Relaxed structures from a DFT study of these cases:
- Ti on Zn's site with added H near the interface of amorphous Al2O3 on amorphous InGaZn4O7
- Ti on Zn's site near the interface of amorphous Al2O3 on amorphous InGaZn4O7

They can include metastable forms and reference structures, such as a clean host or a free molecule. Learned potentials proposed many of the starting structures, and made any amorphous part.

A periodic cell (Al52Ga11HIn11O155TiZn43, charge +3), relaxed in r2SCAN:
274
Lattice="11 0 0 0 11 0 0 0 25.5228" pbc="T T T"
O 2.19 0.314 0.031
Al 3.628 1.351 0.038
Zn 3.575 4.379 0.044
Zn 0.561 1.323 0.197
O 5.53 3.904 0.163
O 8.564 7.748 0.202
Zn 2.31 6.923 0.31
Al 10.687 4.58 0.353
Zn 10.534 7.899 0.409
Zn 5.102 8.654 0.392
Ga 6.655 0.506 0.51
In 7.547 5.824 0.63
O 7.011 9.734 0.607
O 3.215 8.819 0.785
Zn 8.625 2.342 1.386
O 3.005 5.593 1.451
O 6.038 7.206 1.45
O 3.966 1.904 1.693
O 10.424 1.587 1.841
O 6.886 1.391 2.117
O 7.765 4.024 2.057
O 0.865 7.623 2.092
In 5.713 3.214 2.247
O 10.846 4.493 2.154
In 7.752 8.468 2.15
Zn 4.471 6.534 2.367
Zn 1.352 5.731 2.555
Zn 2.353 8.897 2.594
O 8.754 6.661 2.661
Zn 10.667 10.928 2.782
Ga 3.061 0.984 3.017
O 9.531 9.39 3.041
O 1.669 10.711 3.015
Zn 0.347 2.805 3.166
O 4.916 4.902 3.321
Zn 10.475 7.679 3.481
In 8.957 4.83 3.627
O 3.807 7.925 3.613
O 6.964 9.59 3.716
Zn 6.344 0.625 3.824
O 2.173 2.444 3.828
O 4.407 10.999 3.807
O 5.46 2.509 4.39
O 1.945 5.5 4.446
Zn 5.217 9.035 4.404
In 3.449 3.897 4.616
O 10.219 3.42 4.726
Ga 8.669 10.032 4.68
O 10.308 0.198 4.827
Zn 5.793 5.798 4.811
O 1.007 8.456 4.821
Zn 1.135 10.428 5.013
O 9.97 6.415 5.128
Zn 2.656 7.306 5.071
O 7.601 5.03 5.293
O 7.672 0.473 5.383
O 6.422 7.407 5.608
Zn 4.307 0.624 5.653
In 0.384 4.886 5.761
Zn 9.445 1.624 5.907
Ga 8.197 6.893 5.924
O 8.931 8.74 6.022
In 6.451 3.264 6.131
O 4.657 4.725 6.068
O 2.449 0.282 6.17
O 4.978 9.77 6.217
In 10.874 8.065 6.536
O 1.816 3.639 6.684
Zn 1.518 1.716 6.945
O 3.326 7.67 6.856
Zn 6.588 10.806 6.869
O 5.41 1.483 7.049
O 8.228 2.551 7.144
Zn 5.36 8.105 7.186
Zn 2.952 9.63 7.31
O 0.553 6.244 7.476
O 10.729 1.514 7.599
O 0.945 9.368 7.688
O 8.67 6.83 7.825
Zn 4.649 5.162 7.943
O 6.18 4 8.179
Zn 2.304 6.877 8.254
O 6.715 9.691 8.445
Zn 9.717 2.92 8.528
Ga 1.964 3.877 8.531
Zn 0.13 10.861 8.547
Zn 4.221 1.236 8.559
Zn 7.303 5.507 8.62
O 5.721 6.76 8.572
Zn 6.967 2.306 8.708
O 2.571 2.176 8.919
Zn 10.238 5.775 8.919
O 3.89 10.337 8.912
In 8.316 8.573 8.957
O 3.116 5.167 9.131
O 0.368 4.082 9.415
O 8.77 4.542 9.411
O 9.56 10.122 9.638
O 5.699 1.412 9.932
O 2.41 7.704 9.95
O 8.584 2.077 10.033
Zn 5.688 10.295 10.102
O 1.184 0.051 10.227
Zn 5.493 7.31 10.361
O 10.403 7.077 10.478
Ga 8.551 0.377 10.65
In 2.845 9.664 10.603
O 7.64 7.348 10.659
In 2.167 1.756 10.994
Ga 8.372 3.686 11.098
Ga 1.135 7.268 11.144
Zn 3.45 5.089 11.168
O 4.77 8.859 11.257
Zn 10.875 10.131 11.327
O 7.209 10.402 11.349
Ga 5.407 2.47 11.395
O 6.568 3.927 11.36
Zn 0.342 4.414 11.373
O 3.712 3.197 11.557
O 3.491 0.318 11.792
Ti 8.975 7.002 11.779
O 9.518 5.034 11.888
O 4.912 6.16 11.887
O 1.145 8.878 12.026
O 0.63 2.658 12.103
O 1.677 5.733 12.064
O 9.646 0.344 12.211
O 9.361 8.556 12.693
O 8.433 2.65 12.842
Zn 6.373 5.302 12.787
Zn 4.392 7.793 12.847
Zn 8.194 10.149 13.011
O 5.637 1.615 13.136
Ga 10.153 2.001 13.136
H 6.513 8.587 13.246
Al 4.111 0.507 13.403
O 8.005 6.333 13.516
Zn 0.088 8.586 13.691
Zn 9.605 5.222 13.884
O 2.851 7.515 13.889
Al 1.905 5.999 14.035
Ga 7.09 2.467 14.109
Zn 4.278 3.237 14.068
O 6.208 8.209 14.086
Zn 1.558 2.631 14.176
O 2.684 4.382 14.206
O 0.113 6.656 14.153
O 0.207 1.162 14.32
O 3.18 1.621 14.286
O 6.176 4.108 14.321
O 4.208 9.945 14.325
O 10.469 3.656 14.398
O 7.218 10.522 14.605
O 1.229 9.624 14.853
Al 7.588 7.321 15.005
Al 2.83 8.9 14.986
Al 5.723 9.805 15.313
Al 0.343 10.995 15.556
O 7.771 1.861 15.721
O 9.093 7.801 15.807
O 1.673 5.929 15.907
O 9.685 10.394 15.909
Al 8.104 0.162 15.991
O 4.277 5.691 15.987
Al 0.076 6.721 16.015
O 4.585 3.238 16.129
Al 10.741 3.75 16.127
Al 2.895 4.44 16.134
Al 5.845 4.773 16.067
O 1.466 3.208 16.238
O 6.758 6.371 16.169
O 5.328 0.149 16.547
O 10.028 5.387 16.521
O 3.177 8.376 16.606
O 6.404 8.876 16.656
O 7.366 4.142 16.961
Al 9.733 8.964 16.98
O 0.841 0.54 17.062
Al 4.82 1.786 17.107
O 0.322 8.172 17.056
O 9.806 2.853 17.243
Al 1.601 1.973 17.546
Al 7.933 2.511 17.532
Al 3.541 6.463 17.454
Al 8.546 5.304 17.568
O 7.726 0.024 17.722
Al 6.419 7.439 17.794
O 3.272 1.508 17.922
O 3.023 4.716 17.909
Al 1.904 8.619 17.866
Al 6.086 10.245 18.009
O 6.148 2.325 18.193
O 5.056 6.484 18.425
O 7.798 6.588 18.522
O 2.432 7.166 18.636
O 9.464 9.432 18.662
O 2.215 10.036 18.821
O 1.072 2.933 18.915
O 5.942 8.788 19.042
O 8.756 1.899 19.11
Al 10.183 3.051 19.128
O 9.175 4.564 19.107
O 5.096 0.124 19.33
Al 8.948 0.143 19.271
Al 3.333 0.331 19.258
Al 2.497 4.177 19.488
Al 5.741 3.086 19.724
O 3.937 3.101 20.084
O 6.47 4.679 20.055
O 1.127 5.28 20.077
Al 5.199 5.909 20.102
O 0.724 8.403 20.102
Al 9.993 8.502 20.063
Al 8.183 5.614 20.168
O 10.667 0.251 20.255
Al 2.02 6.943 20.346
Al 1.179 10.137 20.418
O 9.305 7.002 20.461
O 3.566 5.573 20.634
Al 5.027 8.636 20.571
O 7.744 10.777 20.556
O 2.441 0.421 20.785
Al 6.106 0.343 20.902
O 10.53 3.016 20.955
O 3.295 8.335 20.971
O 5.895 2.068 21.15
O 5.86 7.155 21.183
Al 0.572 4.347 21.436
Al 10.743 1.414 21.684
O 9.532 9.184 21.651
O 5.288 9.969 21.667
Al 4.236 2.634 21.846
O 8.386 5.539 22.033
O 2.196 3.748 22.052
O 1.826 6.635 22.146
Al 9.025 7.292 22.198
Al 8.398 10.464 22.235
O 0.954 10.056 22.346
O 9.227 1.11 22.518
Al 3.288 5.338 22.517
Al 2.351 0.312 22.58
Al 2.963 8.078 22.749
O 3.961 1.142 22.77
O 4.716 4.089 22.803
O 6.827 0.321 22.98
O 1.064 1.602 22.952
O 10.799 4.795 22.982
O 7.632 7.941 23.013
Al 5.971 7.229 23.087
O 4.207 6.841 23.157
Al 8.965 4.566 23.346
O 10.43 7.487 23.291
O 7.556 3.376 23.396
Al 10.617 9.31 23.375
Al 5.064 10.56 23.396
Al 7.896 1.655 23.542
O 3.253 9.849 23.501
Al 0.813 6.351 23.663
Al 1.643 3.258 23.783
O 8.961 9.942 23.906
Al 6.043 4.216 23.984
O 2.289 5.096 24.101
O 5.763 8.873 24.112
O 6.529 5.883 24.202
O 1.929 7.87 24.227
Al 7.704 8.883 24.571
O 3.031 2.733 24.75
Al 2.124 9.569 25.025
O 5.056 0.411 25.095
O 0.405 3.157 25.129
O 9.076 4.73 25.134
O 0.299 9.553 25.09
O 8.024 1.476 25.272
O 0.358 6.143 25.442

A periodic cell (Al52Ga11HIn11O155TiZn43, charge +3), relaxed in r2SCAN:
274
Lattice="11 0 0 0 11 0 0 0 25.5228" pbc="T T T"
O 2.206 0.311 0.044
Al 3.642 1.35 0.031
Zn 3.596 4.367 0.048
Zn 0.574 1.323 0.185
O 5.55 3.906 0.158
Zn 2.366 6.883 0.247
O 8.579 7.746 0.209
Al 10.7 4.587 0.348
Zn 10.556 7.902 0.419
Zn 5.115 8.657 0.385
Ga 6.676 0.508 0.497
In 7.551 5.825 0.617
O 7.025 9.736 0.608
O 3.226 8.803 0.779
Zn 8.642 2.349 1.377
O 6.047 7.207 1.447
O 3.017 5.59 1.45
O 3.979 1.911 1.685
O 10.439 1.591 1.835
O 7.781 4.031 2.049
O 6.9 1.393 2.105
O 0.853 7.631 2.111
In 5.732 3.217 2.239
O 10.856 4.498 2.151
In 7.76 8.466 2.151
Zn 4.479 6.538 2.364
Zn 1.36 5.75 2.546
Zn 2.357 8.883 2.58
O 8.762 6.673 2.694
Zn 10.675 10.931 2.772
Ga 3.064 0.982 2.994
O 9.537 9.396 3.041
O 1.678 10.703 3.009
Zn 0.358 2.811 3.161
O 4.932 4.905 3.314
Zn 10.474 7.679 3.501
In 8.972 4.827 3.624
O 3.805 7.916 3.62
O 6.965 9.579 3.724
Zn 6.344 0.619 3.799
O 2.183 2.436 3.822
O 4.407 10.998 3.794
O 5.467 2.511 4.376
O 1.954 5.497 4.445
Zn 5.214 9.028 4.398
In 3.461 3.897 4.594
O 10.231 3.417 4.726
Ga 8.687 10.028 4.676
O 10.323 0.199 4.827
Zn 5.802 5.798 4.809
O 1.02 8.458 4.853
Zn 1.145 10.428 4.995
O 9.987 6.408 5.147
Zn 2.666 7.299 5.09
O 7.691 0.488 5.342
O 7.609 5.024 5.285
Zn 4.275 0.611 5.634
O 6.432 7.399 5.626
In 0.398 4.884 5.768
Zn 9.454 1.628 5.899
Ga 8.211 6.882 5.922
O 8.949 8.733 6.021
In 6.452 3.26 6.118
O 4.652 4.728 6.059
O 2.432 0.262 6.2
O 4.949 9.762 6.21
In 10.889 8.059 6.562
O 1.802 3.618 6.698
Zn 6.585 10.806 6.777
O 3.33 7.659 6.886
O 5.392 1.466 7.023
Zn 1.487 1.698 6.968
O 8.226 2.541 7.136
Zn 5.375 8.097 7.194
Zn 2.948 9.614 7.321
O 0.571 6.237 7.501
O 10.705 1.462 7.622
O 8.675 6.801 7.826
O 0.953 9.318 7.781
Zn 4.64 5.178 7.933
O 6.172 4.006 8.155
Zn 2.307 6.896 8.307
O 6.746 9.626 8.308
Zn 4.18 1.296 8.512
Ga 1.96 3.878 8.54
Zn 9.718 2.869 8.555
Zn 7.309 5.491 8.62
O 5.711 6.76 8.612
Zn 0.097 10.824 8.599
Zn 6.995 2.342 8.712
O 2.529 2.157 8.923
Zn 10.243 5.736 8.933
O 3.889 10.342 8.948
In 8.331 8.54 8.958
O 3.116 5.162 9.142
O 0.364 4.057 9.425
O 8.765 4.487 9.409
O 9.505 10.101 9.684
Zn 5.716 10.421 9.765
O 5.674 1.456 9.879
O 2.506 7.692 10.03
O 8.547 2.007 10.059
O 1.161 0.029 10.273
Zn 5.548 7.187 10.441
O 10.43 7.039 10.486
O 7.647 7.298 10.635
In 2.821 9.667 10.653
Ga 8.479 0.319 10.75
In 2.157 1.738 11.014
Ga 8.379 3.634 11.109
Zn 3.45 5.091 11.204
Ga 1.157 7.259 11.171
O 6.569 3.898 11.334
O 7.042 10.311 11.261
Ga 5.388 2.46 11.39
Zn 0.348 4.387 11.39
O 4.81 8.774 11.401
Zn 10.827 10.13 11.391
O 3.694 3.183 11.519
H 5.519 9.388 11.677
O 3.516 0.291 11.794
Ti 8.979 6.942 11.775
O 9.523 4.992 11.884
O 4.945 6.111 11.956
O 1.121 8.871 12.04
O 0.589 2.614 12.085
O 1.684 5.709 12.063
O 9.55 0.27 12.262
O 9.324 8.509 12.664
Zn 6.436 5.218 12.804
O 8.428 2.637 12.852
Zn 7.79 9.736 13.003
O 5.625 1.598 13.112
Ga 10.123 1.91 13.123
Zn 4.727 7.624 13.204
Al 4.104 0.503 13.424
O 8.022 6.281 13.509
Zn 0.027 8.582 13.706
Zn 9.621 5.184 13.894
O 2.925 7.498 13.857
Al 1.936 6.009 14.034
Ga 7.09 2.389 14.119
Zn 4.283 3.229 14.099
O 0.134 6.646 14.133
O 6.347 8.329 14.077
O 3.152 1.637 14.249
Zn 1.522 2.648 14.172
O 2.695 4.382 14.202
O 0.224 1.123 14.294
O 6.187 4.053 14.336
O 4.218 9.949 14.333
O 10.496 3.623 14.402
O 7.198 10.661 14.579
O 1.227 9.59 14.842
Al 7.576 7.338 14.969
Al 2.843 8.886 14.956
Al 5.787 9.767 15.267
Al 0.349 10.971 15.547
O 7.813 1.889 15.741
O 9.12 7.786 15.768
O 1.689 5.941 15.902
O 9.69 10.381 15.91
Al 8.124 0.18 15.978
O 4.297 5.687 15.969
Al 0.077 6.721 15.999
O 4.583 3.228 16.141
Al 10.748 3.74 16.133
Al 2.903 4.439 16.132
Al 5.867 4.764 16.073
O 1.477 3.21 16.242
O 6.783 6.367 16.16
O 5.336 0.138 16.545
O 10.037 5.378 16.508
O 3.182 8.359 16.584
O 6.487 8.906 16.668
O 0.859 0.536 17.041
O 7.372 4.14 16.984
Al 9.725 8.947 16.97
Al 4.83 1.77 17.113
O 0.322 8.163 17.057
O 9.826 2.844 17.26
Al 3.553 6.476 17.435
Al 1.609 1.968 17.543
Al 7.941 2.502 17.548
Al 8.554 5.311 17.559
O 7.746 0.067 17.721
Al 6.442 7.451 17.782
Al 1.911 8.617 17.846
O 3.278 1.506 17.926
O 3.038 4.729 17.901
Al 6.108 10.254 17.991
O 6.152 2.325 18.2
O 5.073 6.492 18.406
O 7.816 6.6 18.517
O 2.449 7.175 18.63
O 9.461 9.433 18.654
O 2.22 10.03 18.811
O 1.088 2.934 18.915
O 5.944 8.796 19.03
O 8.765 1.915 19.136
Al 10.195 3.06 19.13
O 9.194 4.577 19.102
Al 3.343 0.321 19.249
O 5.106 0.126 19.325
Al 8.955 0.153 19.264
Al 2.508 4.179 19.473
Al 5.75 3.096 19.723
O 3.946 3.113 20.084
O 6.481 4.689 20.051
O 1.144 5.282 20.071
Al 5.211 5.923 20.087
O 0.73 8.402 20.104
Al 9.999 8.509 20.056
O 10.681 0.251 20.249
Al 8.197 5.621 20.16
Al 2.032 6.948 20.337
Al 1.19 10.134 20.411
O 9.316 7.008 20.459
O 3.582 5.586 20.63
Al 5.036 8.647 20.561
O 7.753 10.781 20.553
O 2.455 0.415 20.779
Al 6.114 0.349 20.885
O 10.548 3.022 20.958
O 3.303 8.346 20.966
O 5.903 2.073 21.149
O 5.868 7.167 21.176
Al 0.589 4.354 21.433
O 9.54 9.188 21.648
Al 10.756 1.416 21.677
O 5.301 9.977 21.663
Al 4.245 2.639 21.841
O 8.398 5.544 22.029
O 2.209 3.757 22.059
O 1.836 6.637 22.14
Al 9.035 7.298 22.193
Al 8.407 10.469 22.232
O 0.967 10.056 22.345
O 9.241 1.112 22.515
Al 3.303 5.346 22.511
Al 2.364 0.312 22.573
Al 2.971 8.088 22.739
O 3.969 1.148 22.769
O 4.726 4.094 22.801
O 6.841 0.326 22.985
O 1.077 1.603 22.951
O 10.815 4.804 22.98
O 7.644 7.941 23.014
Al 5.98 7.238 23.078
O 4.215 6.853 23.156
Al 8.981 4.572 23.339
O 10.436 7.492 23.29
O 7.571 3.381 23.392
Al 10.627 9.314 23.373
Al 5.08 10.567 23.39
Al 7.911 1.661 23.535
O 3.266 9.854 23.501
Al 0.817 6.359 23.653
Al 1.655 3.261 23.78
O 8.973 9.944 23.906
Al 6.057 4.221 23.974
O 2.311 5.109 24.107
O 5.777 8.879 24.109
O 6.534 5.889 24.197
O 1.933 7.88 24.215
Al 7.72 8.883 24.571
O 3.039 2.733 24.749
Al 2.135 9.569 25.024
O 5.072 0.413 25.092
O 0.417 3.162 25.126
O 9.09 4.738 25.128
O 0.31 9.56 25.092
O 8.044 1.481 25.265
O 0.378 6.148 25.44

A periodic cell (Al52Ga11HIn11O155TiZn43, net moment 1 μB), relaxed in r2SCAN:
274
Lattice="11 0 0 0 11 0 0 0 25.5228" pbc="T T T"
Al 3.594 1.343 0.043
Zn 3.541 4.385 0.067
Zn 0.537 1.332 0.244
O 5.497 3.896 0.153
O 8.55 7.738 0.163
Al 10.645 4.572 0.352
Zn 2.205 6.97 0.408
Zn 5.048 8.619 0.377
Ga 6.611 0.466 0.498
Zn 10.485 7.893 0.513
O 6.982 9.702 0.583
In 7.482 5.763 0.666
O 3.163 8.836 0.789
Zn 8.603 2.235 1.424
O 5.926 7.191 1.391
O 2.947 5.585 1.451
O 3.94 1.851 1.696
O 10.404 1.51 1.847
O 7.721 3.875 2.038
O 6.839 1.32 2.105
O 10.812 4.455 2.137
O 0.841 7.603 2.142
In 7.724 8.396 2.128
In 5.667 3.148 2.289
Zn 4.435 6.481 2.397
O 8.456 6.473 2.485
Zn 1.309 5.685 2.61
Zn 2.385 8.88 2.652
Zn 10.719 10.865 2.842
O 9.546 9.304 2.978
Ga 3.055 0.936 3.073
O 1.679 10.653 3.064
Zn 0.319 2.76 3.179
O 4.851 4.829 3.331
In 8.931 4.75 3.571
Zn 10.589 7.75 3.703
O 3.778 7.869 3.653
O 6.957 9.518 3.685
O 4.438 10.906 3.737
Zn 6.361 0.499 3.781
O 2.153 2.438 3.774
O 5.379 2.423 4.459
O 1.918 5.492 4.469
Zn 5.22 8.958 4.46
Ga 8.674 9.971 4.628
O 10.203 3.334 4.729
In 3.376 3.871 4.701
O 10.318 0.12 4.839
Zn 5.72 5.772 4.812
O 9.906 6.256 4.88
O 0.976 8.411 5.004
O 7.52 4.949 5.186
Zn 2.633 7.274 5.157
Zn 1.159 10.404 5.226
O 7.691 0.425 5.331
Zn 4.452 0.774 5.55
O 6.377 7.371 5.599
In 0.321 4.907 5.779
Ga 8.19 6.773 5.818
O 8.948 8.574 5.801
Zn 9.465 1.633 5.863
O 2.609 0.499 6.01
O 4.642 4.703 6.112
In 6.455 3.276 6.154
O 4.985 9.786 6.233
O 1.853 3.695 6.687
Zn 1.51 1.768 6.808
Zn 6.619 10.791 6.847
O 3.391 7.678 6.894
In 10.904 8.257 6.852
O 5.509 1.463 7.108
O 8.236 2.527 7.136
Zn 3.159 9.731 7.23
Zn 5.454 8.069 7.265
O 1.174 9.81 7.437
O 0.59 6.285 7.47
O 10.773 1.608 7.559
O 8.544 6.573 7.649
Zn 4.633 5.146 7.997
O 6.168 3.986 8.217
Zn 2.383 6.848 8.269
O 6.835 9.563 8.344
Zn 4.228 1.275 8.544
Zn 9.705 2.975 8.496
Ga 1.953 3.881 8.547
In 8.723 8.738 8.472
Zn 0.191 0.001 8.601
Zn 6.989 2.294 8.703
Zn 7.248 5.539 8.66
O 5.601 6.737 8.732
Zn 10.161 5.833 8.835
O 3.982 10.356 8.949
O 2.632 2.23 9.013
O 3.1 5.162 9.233
O 0.346 4.099 9.399
O 8.759 4.558 9.431
O 9.645 10.333 9.723
O 5.707 1.423 9.932
O 2.354 7.791 9.922
Zn 5.813 10.268 9.912
O 8.595 2.102 10.062
O 1.243 0.091 10.291
O 10.398 7.033 10.495
Zn 5.541 7.149 10.597
In 2.862 9.705 10.61
Ga 8.555 0.424 10.745
O 7.544 7.086 10.833
In 2.22 1.788 11.053
Ga 8.392 3.699 11.078
Ga 1.119 7.293 11.136
O 4.838 8.879 11.169
Zn 0.332 4.413 11.328
Zn 3.457 5.115 11.255
Zn 10.867 10.172 11.343
O 7.14 10.479 11.343
Ga 5.45 2.433 11.409
O 6.584 3.908 11.379
O 3.781 3.214 11.726
Ti 8.974 6.945 11.781
O 3.504 0.308 11.874
O 9.533 4.997 11.928
O 1.643 5.748 12.081
O 1.113 8.887 12.053
H 5.121 9.027 12.081
O 0.65 2.67 12.152
O 4.871 6.117 12.191
O 9.605 0.313 12.329
O 9.303 8.519 12.73
Zn 6.519 5.274 12.764
O 8.45 2.674 12.882
Zn 8.002 9.947 12.968
Ga 10.15 1.961 13.148
O 5.66 1.59 13.167
Al 4.128 0.526 13.48
O 8.031 6.273 13.607
Zn 0.015 8.595 13.679
Zn 4.268 3.296 13.923
Zn 9.594 5.171 13.906
O 2.829 7.477 13.914
Al 1.818 6.013 14.012
Ga 7.1 2.437 14.11
Zn 4.647 6.848 14.067
Zn 1.554 2.638 14.169
O 2.674 4.427 14.221
O 0.081 6.657 14.193
O 3.214 1.678 14.349
O 6.178 4.083 14.34
O 6.123 8.093 14.323
O 0.225 1.174 14.361
O 10.504 3.65 14.435
O 4.187 9.966 14.365
O 7.188 10.459 14.617
Al 2.807 8.915 14.919
O 1.189 9.606 14.862
Al 7.576 7.308 15.029
Al 5.735 9.64 15.283
Al 0.319 10.983 15.567
O 7.763 1.823 15.724
O 4.357 5.779 15.859
O 1.679 5.943 15.941
O 9.097 7.779 15.856
O 9.664 10.392 15.941
Al 8.056 0.118 15.979
Al 0.048 6.717 16.039
Al 2.89 4.43 16.101
Al 5.892 4.705 16.082
O 4.567 3.296 16.162
Al 10.731 3.74 16.158
O 1.471 3.212 16.252
O 6.908 6.283 16.288
O 5.322 0.124 16.557
O 10.012 5.37 16.56
O 3.171 8.363 16.565
O 6.463 8.896 16.755
O 7.367 4.058 16.985
Al 9.725 8.962 16.994
O 0.85 0.508 17.075
Al 4.801 1.775 17.067
O 0.317 8.175 17.081
O 9.827 2.781 17.252
Al 3.517 6.523 17.392
Al 1.587 1.962 17.536
Al 7.928 2.434 17.545
Al 8.443 5.353 17.52
O 7.723 0.074 17.74
Al 1.905 8.639 17.84
O 3.261 1.506 17.911
O 3.069 4.77 17.857
Al 6.431 7.473 17.864
Al 6.072 10.268 18.024
O 6.117 2.293 18.189
O 5.04 6.497 18.38
O 7.77 6.6 18.611
O 2.438 7.195 18.627
O 9.432 9.421 18.675
O 2.22 10.033 18.823
O 1.081 2.958 18.892
O 8.742 1.908 19.149
Al 10.165 3.066 19.109
O 9.148 4.566 19.062
O 5.906 8.807 19.083
Al 8.93 0.145 19.28
Al 3.322 0.342 19.261
O 5.076 0.133 19.356
Al 2.498 4.206 19.434
Al 5.712 3.073 19.706
O 6.439 4.666 20.03
O 1.126 5.289 20.049
O 3.906 3.108 20.053
Al 5.185 5.909 20.068
O 0.715 8.409 20.104
Al 9.984 8.482 20.063
O 10.651 0.252 20.248
Al 8.193 5.596 20.162
Al 2.013 6.953 20.338
Al 1.162 10.137 20.422
O 9.362 6.956 20.474
O 3.551 5.579 20.604
Al 4.991 8.635 20.593
O 7.715 10.779 20.553
O 2.413 0.421 20.784
Al 6.082 0.349 20.933
O 10.531 3.025 20.929
O 3.263 8.334 20.983
O 5.853 2.077 21.147
O 5.826 7.146 21.172
Al 0.574 4.356 21.42
O 9.496 9.172 21.628
Al 10.719 1.426 21.673
O 5.251 9.968 21.675
Al 4.181 2.645 21.829
O 2.193 3.739 22.036
O 8.35 5.53 22.02
O 1.806 6.621 22.136
Al 9.012 7.281 22.193
Al 8.38 10.458 22.225
O 0.915 10.061 22.352
O 9.201 1.114 22.503
Al 3.267 5.33 22.512
Al 2.316 0.315 22.59
O 3.924 1.145 22.753
O 4.69 4.089 22.785
Al 2.938 8.062 22.763
O 1.038 1.616 22.927
O 6.798 0.322 22.95
O 10.773 4.793 22.956
O 7.608 7.936 22.991
O 4.186 6.827 23.143
Al 5.951 7.212 23.083
Al 8.932 4.566 23.345
O 10.419 7.48 23.268
O 7.526 3.364 23.381
Al 10.593 9.292 23.398
Al 5.026 10.541 23.399
Al 7.87 1.647 23.541
O 3.218 9.836 23.49
Al 0.798 6.345 23.677
Al 1.622 3.26 23.787
O 8.935 9.936 23.887
Al 6.009 4.204 23.983
O 2.252 5.08 24.083
O 5.726 8.859 24.09
O 6.513 5.866 24.178
O 1.914 7.848 24.235
Al 7.686 8.865 24.568
O 3.013 2.735 24.75
Al 2.084 9.561 25.027
O 5.016 0.398 25.069
O 0.376 3.154 25.116
O 9.045 4.725 25.115
O 0.267 9.516 25.099
O 7.982 1.438 25.259
O 0.317 6.142 25.443
O 2.146 0.319 25.486
